Relaxed structures: Re(0001) on Ga2O3(100) (β-gallia structure)

The metal film is strained to fit the substrate, and the learned potential PET-MAD placed it. DFT then relaxed the substrate's upper half and the film's two nearest planes, with the rest of the film rigid.

The interface (24 Ga, 36 O and 32 Re atoms), relaxed in r2SCAN+rVV10:
92
Lattice="0 5.7942 0 -9.0968 0 0 0 0 30.0463" pbc="T T F"
O -9.095 3.113 5.521
O -6.063 3.113 5.521
O -3.031 3.113 5.521
O -6.066 5.622 5.5
O -3.034 5.622 5.5
O -0.001 5.622 5.5
Ga -7.582 4.371 5.765
Ga -4.549 4.371 5.765
Ga -1.517 4.371 5.765
Ga -9.096 1.465 6.404
Ga -6.063 1.465 6.404
Ga -3.031 1.465 6.404
O -7.58 1.456 7.475
O -4.548 1.456 7.475
O -1.515 1.456 7.475
O -7.58 4.403 7.658
O -4.548 4.403 7.658
O -1.515 4.403 7.658
Ga -6.064 4.366 8.669
Ga -3.031 4.366 8.669
Ga 0.001 4.366 8.669
Ga -7.581 1.556 9.451
Ga -4.548 1.556 9.451
Ga -1.516 1.556 9.451
O -6.064 2.764 9.529
O -3.032 2.764 9.529
O 0 2.764 9.529
O -6.064 0.158 9.618
O -3.032 0.158 9.618
O 0 0.158 9.618
O -7.585 1.331 11.432
O -4.529 1.334 11.465
O -1.538 1.335 11.466
O -7.586 4.511 11.469
O -4.527 4.512 11.567
O -1.54 4.51 11.567
Ga -6.066 5.714 11.586
Ga -3.033 5.74 11.633
Ga -0.005 5.716 11.59
Ga -7.588 2.928 12.379
Ga -4.529 2.91 12.467
Ga -1.546 2.91 12.471
O -9.089 2.917 13.447
O -6.084 2.923 13.438
O -9.082 0.067 13.488
O -6.087 0.072 13.479
O -3.028 0.028 13.613
O -3.038 2.842 13.584
Ga -7.581 0.149 14.536
Ga -4.606 5.789 14.558
Ga -1.46 5.783 14.579
Ga -9.059 2.962 15.376
Ga -6.108 2.96 15.367
O -7.584 1.755 15.493
O -4.649 4.199 15.511
O -1.433 4.183 15.523
O -7.578 4.397 15.522
O -4.884 1.436 15.639
Ga -3.048 2.954 15.559
O -1.182 1.418 15.683
Re -5.242 1.058 17.828
Re -0.79 1.038 17.854
Re -7.574 2.325 17.89
Re -0.813 3.942 17.899
Re -5.226 3.985 17.869
Re -7.567 5.226 17.875
Re -3.018 2.469 18.044
Re -3.014 5.386 18.047
Re -8.258 0.985 19.994
Re -1.419 2.441 20.048
Re -5.989 2.458 19.961
Re -8.26 3.885 19.988
Re -6.003 5.363 19.973
Re -1.416 5.362 20.041
Re -3.742 0.989 20.084
Re -3.735 3.892 20.076
Re -5.308 1.001 22.286
Re -0.76 1.001 22.286
Re -7.583 2.45 22.286
Re -3.034 2.45 22.286
Re -5.308 3.898 22.286
Re -0.76 3.898 22.286
Re -7.583 5.347 22.286
Re -3.034 5.347 22.286
Re -8.341 1.001 24.511
Re -3.792 1.001 24.511
Re -6.066 2.45 24.511
Re -1.518 2.45 24.511
Re -8.341 3.898 24.511
Re -3.792 3.898 24.511
Re -6.066 5.347 24.511
Re -1.518 5.347 24.511

The substrate's slab alone (24 Ga and 36 O atoms), relaxed in r2SCAN+rVV10:
60
Lattice="0 5.7942 0 -9.0968 0 0 0 0 30.0463" pbc="T T F"
O -9.095 3.113 5.521
O -6.063 3.113 5.521
O -3.031 3.113 5.521
O -6.066 5.622 5.5
O -3.034 5.622 5.5
O -0.001 5.622 5.5
Ga -7.582 4.371 5.765
Ga -4.549 4.371 5.765
Ga -1.517 4.371 5.765
Ga -9.096 1.465 6.404
Ga -6.063 1.465 6.404
Ga -3.031 1.465 6.404
O -7.58 1.456 7.475
O -4.548 1.456 7.475
O -1.515 1.456 7.475
O -7.58 4.403 7.658
O -4.548 4.403 7.658
O -1.515 4.403 7.658
Ga -6.064 4.366 8.669
Ga -3.031 4.366 8.669
Ga 0.001 4.366 8.669
Ga -7.581 1.556 9.451
Ga -4.548 1.556 9.451
Ga -1.516 1.556 9.451
O -6.064 2.764 9.529
O -3.032 2.764 9.529
O 0 2.764 9.529
O -6.064 0.158 9.618
O -3.032 0.158 9.618
O 0 0.158 9.618
O -7.582 1.33 11.445
O -4.55 1.33 11.445
O -1.518 1.33 11.445
O -7.582 4.547 11.51
O -4.55 4.547 11.51
O -1.518 4.547 11.51
Ga -6.066 5.748 11.637
Ga -3.034 5.748 11.637
Ga -0.002 5.748 11.637
Ga -7.582 2.938 12.363
Ga -4.55 2.938 12.363
Ga -1.517 2.938 12.363
O -6.066 2.902 13.379
O -3.034 2.902 13.379
O -0.001 2.902 13.379
O -6.068 0.045 13.585
O -3.035 0.045 13.585
O -0.003 0.045 13.585
Ga -7.584 0.032 14.648
Ga -4.552 0.032 14.648
Ga -1.519 0.032 14.648
Ga -6.067 2.922 15.269
Ga -3.035 2.922 15.269
Ga -0.003 2.922 15.269
O -7.583 1.672 15.533
O -4.551 1.672 15.533
O -1.519 1.672 15.533
O -7.583 4.178 15.514
O -4.551 4.178 15.514
O -1.519 4.178 15.514

The strained film alone (32 Re atoms), relaxed in r2SCAN+rVV10:
32
Lattice="0 5.7942 0 -9.0968 0 0 0 0 30.0463" pbc="T T F"
Re -4.602 1.33 17.923
Re -0.053 1.33 17.923
Re -6.876 2.779 17.923
Re -2.327 2.779 17.923
Re -4.602 4.227 17.923
Re -0.053 4.227 17.923
Re -6.876 5.676 17.923
Re -2.327 5.676 17.923
Re -7.621 1.331 20.012
Re -3.073 1.331 20.012
Re -5.347 2.779 20.012
Re -0.799 2.779 20.012
Re -7.621 4.228 20.012
Re -3.073 4.228 20.012
Re -5.347 5.676 20.012
Re -0.799 5.676 20.012
Re -4.63 1.331 22.289
Re -0.082 1.331 22.289
Re -6.904 2.779 22.289
Re -2.356 2.779 22.289
Re -4.63 4.228 22.289
Re -0.082 4.228 22.289
Re -6.904 5.676 22.289
Re -2.356 5.676 22.289
Re -7.662 1.331 24.514
Re -3.114 1.331 24.514
Re -5.388 2.779 24.514
Re -0.84 2.779 24.514
Re -7.662 4.228 24.514
Re -3.114 4.228 24.514
Re -5.388 5.676 24.514
Re -0.84 5.676 24.514
